Relaxed point defects in Zn2TeO5 (C2/c)

Each is one defect in a periodic cell, named by the atoms that it adds and removes. Nearby atoms may have rearranged, and its site needn't be the most stable one. Unless it was free, the lattice is the bulk crystal's, which may come from another functional.

One O vacancy (O59Te12Zn24), loosely relaxed in r2SCAN:
95
Lattice="-10.2844 0 -0.0257 -2.5227 7.7968 -6.6898 -2.5227 -7.7968 -6.6898" pbc="T T T"
O -13.927 0.718 -12.372
O -5.721 -1.021 -11.795
Zn -9.37 -0.064 -11.798
O -10.887 1.743 -11.748
Zn -12.307 -0.079 -11.635
O -12.987 -1.83 -10.987
O -7.902 0.78 -10.95
O -5.387 -3.579 -10.282
O -10.596 -0.923 -10.326
Te -11.52 -2.576 -10.069
Te -6.235 0.097 -10.067
Te -11.521 2.613 -10.068
O -7.218 -1.546 -9.768
O -12.476 0.99 -9.815
O -7.145 3.392 -9.789
O -10.007 -3.307 -9.19
O -10.052 1.853 -9.155
O -4.797 -0.835 -9.083
O -4.842 4.36 -9.086
Zn -10.643 -5.064 -8.542
Zn -5.529 -2.506 -8.452
Zn -10.66 0.1 -8.472
Zn -10.652 5.271 -8.471
O -7.038 -4.313 -8.394
O -12.163 -1.704 -8.387
O -12.158 3.489 -8.397
Zn -3.344 -5.111 -8.299
Zn -8.458 -2.449 -8.346
Zn -3.322 0.057 -8.277
O -6.969 0.974 -8.272
Zn -8.483 2.616 -8.314
Zn -3.33 5.282 -8.284
Zn -5.563 2.74 -8.164
O -9.09 4.405 -7.686
O -9.185 -5.952 -7.626
O -4.002 -3.379 -7.568
O -9.111 -0.72 -7.64
O -3.981 1.814 -7.63
O -11.833 -4.2 -7.083
O -6.769 -6.824 -6.986
O -11.857 0.958 -6.983
O -11.842 6.152 -7.019
O -6.714 -1.612 -6.929
O -6.72 3.566 -6.842
Te -7.705 -5.179 -6.73
Te -12.808 -2.587 -6.723
Te -7.656 0.035 -6.682
Te -12.803 2.596 -6.722
Te -7.681 5.2 -6.699
Te -2.544 7.755 -6.676
O -8.647 -3.537 -6.49
O -8.65 6.829 -6.489
O -3.424 -6.148 -6.358
O -3.462 -0.965 -6.384
O -8.636 1.654 -6.403
O -3.499 4.208 -6.448
O -6.236 -4.408 -5.819
O -11.325 -1.834 -5.822
O -11.344 3.38 -5.812
O -6.232 5.975 -5.766
O -6.202 0.757 -5.693
Zn -11.85 -5.211 -5.382
Zn -6.866 -2.655 -5.131
Zn -11.985 -0.093 -5.119
Zn -12.013 5.124 -5.113
Zn -4.772 -5.341 -5.016
O -3.086 -3.546 -5.024
Zn -9.781 -2.655 -4.97
O -8.354 -0.868 -5.028
O -3.157 1.705 -5.019
Zn -9.823 2.52 -4.96
Zn -6.853 2.521 -5.036
O -8.374 4.34 -5.045
Zn -4.675 -0.156 -4.902
Zn -4.665 5.169 -4.91
O -10.47 -4.409 -4.3
O -5.263 -1.959 -4.259
O -5.282 3.375 -4.272
O -10.472 0.776 -4.245
O -8.042 -3.547 -3.642
O -2.865 -1.027 -3.601
O -8.045 1.648 -3.602
Te -3.821 2.594 -3.358
Te -3.773 -2.689 -3.349
Te -8.994 0.004 -3.349
O -9.935 -1.637 -3.112
O -4.768 0.938 -3.1
O -9.924 3.569 -3.114
O -7.499 -0.765 -2.473
O -2.372 1.826 -2.406
Zn -3.053 0.058 -1.784
O -4.446 -1.786 -1.684
O -9.626 0.882 -1.657
Zn -5.986 0.101 -1.607
O -1.484 -0.746 -0.953

One O vacancy (O59Te12Zn24, charge -2), loosely relaxed in r2SCAN:
95
Lattice="-10.2844 0 -0.0257 -2.5227 7.7968 -6.6898 -2.5227 -7.7968 -6.6898" pbc="T T T"
O -13.833 0.685 -12.527
Zn -9.392 -0.111 -11.802
O -5.699 -0.909 -11.713
O -10.844 1.709 -11.724
Zn -12.291 -0.11 -11.646
O -12.969 -1.841 -10.985
O -7.851 0.685 -10.923
O -5.403 1.624 -10.362
O -5.402 -3.549 -10.311
O -10.579 -0.952 -10.299
Te -11.534 2.589 -10.061
Te -11.519 -2.605 -10.024
Te -6.335 -0.021 -10.038
O -7.272 -1.664 -9.766
O -12.511 0.967 -9.826
O -7.36 3.408 -9.71
O -4.853 -0.767 -9.156
O -10.015 -3.359 -9.146
O -10.092 1.799 -9.128
O -4.863 4.431 -9.085
Zn -5.568 2.714 -8.479
Zn -10.681 5.272 -8.477
Zn -10.621 -5.13 -8.445
O -6.997 -4.307 -8.363
Zn -5.506 -2.508 -8.444
O -12.17 -1.738 -8.372
Zn -10.717 0.031 -8.392
O -6.943 0.861 -8.367
O -12.163 3.495 -8.396
Zn -3.323 -5.078 -8.254
Zn -8.481 -2.525 -8.28
Zn -8.548 2.668 -8.312
Zn -3.375 5.289 -8.291
Zn -3.356 0.073 -8.24
O -9.074 -0.735 -7.683
O -9.072 -5.998 -7.634
O -4.017 -3.362 -7.647
O -3.999 1.867 -7.631
O -9.15 4.437 -7.606
O -11.804 -4.38 -7.048
O -11.842 1.01 -6.967
O -11.893 6.134 -6.995
O -6.657 -6.831 -6.935
O -6.706 -1.627 -6.95
O -6.704 3.553 -6.919
Te -7.63 -5.21 -6.699
Te -7.646 0.014 -6.701
Te -2.541 2.615 -6.69
Te -7.64 5.192 -6.737
Te -2.542 7.777 -6.699
Te -2.528 -2.626 -6.544
O -8.625 1.641 -6.475
O -8.581 6.842 -6.456
O -3.472 -6.174 -6.376
O -8.584 -3.576 -6.44
O -3.477 -0.833 -6.444
O -3.476 4.25 -6.416
O -11.135 -1.68 -5.946
O -6.172 -4.443 -5.751
O -6.203 0.804 -5.778
O -11.338 3.389 -5.827
O -6.191 5.955 -5.774
Zn -11.916 -5.352 -5.249
Zn -6.821 -2.671 -5.093
Zn -11.978 -0.101 -5.115
Zn -6.845 2.544 -5.076
Zn -11.985 5.118 -5.124
Zn -9.819 -2.664 -4.977
O -8.319 -0.846 -5.033
Zn -4.667 -0.109 -4.96
O -3.179 1.764 -5.021
Zn -9.797 2.55 -4.99
O -8.318 4.328 -5.033
Zn -4.657 5.115 -4.937
Zn -4.718 -5.355 -4.826
O -10.466 -4.437 -4.32
O -10.436 0.806 -4.293
O -5.304 3.381 -4.239
O -5.494 -1.695 -4.13
O -8.052 -3.575 -3.625
O -2.878 -0.851 -3.607
O -8.011 1.641 -3.589
Te -3.823 -2.643 -3.508
Te -8.993 0.016 -3.368
Te -3.815 2.612 -3.352
O -9.934 -1.627 -3.12
O -4.79 0.997 -3.1
O -9.934 3.553 -3.146
O -7.563 -0.737 -2.389
O -2.358 1.859 -2.414
Zn -3.009 0.061 -1.812
O -4.47 -1.742 -1.699
Zn -5.925 0.031 -1.671
O -9.696 0.862 -1.705
O -1.503 -0.766 -0.891

One O vacancy (O59Te12Zn24, charge -1, atomic moments summing to 0.9 μB), relaxed in r2SCAN:
95
Lattice="-10.2844 0 -0.0257 -2.5227 7.7968 -6.6898 -2.5227 -7.7968 -6.6898" pbc="T T T"
O -13.834 0.697 -12.509
Zn -9.392 -0.115 -11.811
O -5.696 -0.903 -11.715
Zn -12.285 -0.112 -11.651
O -10.847 1.705 -11.728
O -12.963 -1.842 -10.973
O -7.847 0.695 -10.946
O -5.395 -3.548 -10.297
O -10.568 -0.963 -10.291
O -5.401 1.626 -10.347
Te -11.509 2.592 -10.057
Te -11.513 -2.609 -10.024
Te -6.345 -0.019 -10.041
O -7.285 -1.659 -9.779
O -12.469 0.958 -9.81
O -7.314 3.479 -9.821
O -4.843 4.429 -9.151
O -10.03 -3.373 -9.126
O -4.868 -0.763 -9.142
O -10.045 1.82 -9.144
Zn -5.532 2.713 -8.49
Zn -10.673 5.276 -8.477
Zn -10.679 -5.121 -8.417
O -7.018 -4.304 -8.372
Zn -5.513 -2.51 -8.444
O -12.184 -1.753 -8.357
Zn -10.703 0.067 -8.425
O -6.981 0.88 -8.386
O -12.143 3.494 -8.395
Zn -3.348 -5.083 -8.257
Zn -8.49 -2.515 -8.292
Zn -3.349 0.083 -8.265
Zn -8.481 2.675 -8.347
Zn -3.362 5.287 -8.292
O -9.111 -0.744 -7.658
O -9.116 -5.982 -7.627
O -4.036 -3.373 -7.585
O -3.985 1.864 -7.632
O -9.129 4.425 -7.643
O -6.693 -6.832 -6.953
O -6.721 -1.624 -6.967
O -11.834 1.002 -6.964
O -6.705 3.547 -6.966
O -11.874 6.14 -6.99
O -11.847 -4.308 -6.947
Te -7.641 5.189 -6.751
Te -7.66 -5.204 -6.71
Te -7.662 0.015 -6.71
Te -2.524 2.617 -6.696
Te -2.528 7.779 -6.7
Te -2.557 -2.595 -6.557
O -3.48 -0.84 -6.455
O -8.624 1.645 -6.477
O -8.586 6.831 -6.474
O -3.47 -6.17 -6.39
O -8.604 -3.567 -6.443
O -3.474 4.249 -6.435
O -11.223 -1.737 -5.862
O -6.196 -4.442 -5.775
O -6.207 0.798 -5.793
O -11.334 3.387 -5.812
O -6.189 5.954 -5.799
Zn -11.919 -5.362 -5.181
Zn -6.835 -2.671 -5.116
Zn -11.969 -0.063 -5.11
Zn -6.844 2.54 -5.09
Zn -11.981 5.121 -5.119
Zn -9.806 -2.67 -4.957
O -8.321 -0.853 -5.037
Zn -4.66 -0.065 -4.963
O -3.173 1.758 -5.023
Zn -9.783 2.545 -4.989
O -8.313 4.317 -5.04
Zn -4.652 5.125 -4.953
Zn -4.73 -5.366 -4.906
O -10.452 -4.443 -4.3
O -10.427 0.805 -4.282
O -5.296 3.387 -4.267
O -5.413 -1.742 -4.218
O -8.044 -3.564 -3.637
O -2.876 -0.844 -3.604
O -8.007 1.646 -3.596
Te -3.793 -2.603 -3.509
Te -8.977 0.017 -3.365
Te -3.826 2.616 -3.351
O -9.924 -1.622 -3.11
O -4.802 0.999 -3.111
O -9.93 3.547 -3.114
O -7.529 -0.75 -2.422
O -2.369 1.857 -2.415
Zn -3.013 0.072 -1.788
O -4.451 -1.751 -1.728
Zn -5.938 0.063 -1.656
O -9.654 0.885 -1.69
O -1.485 -0.761 -0.908
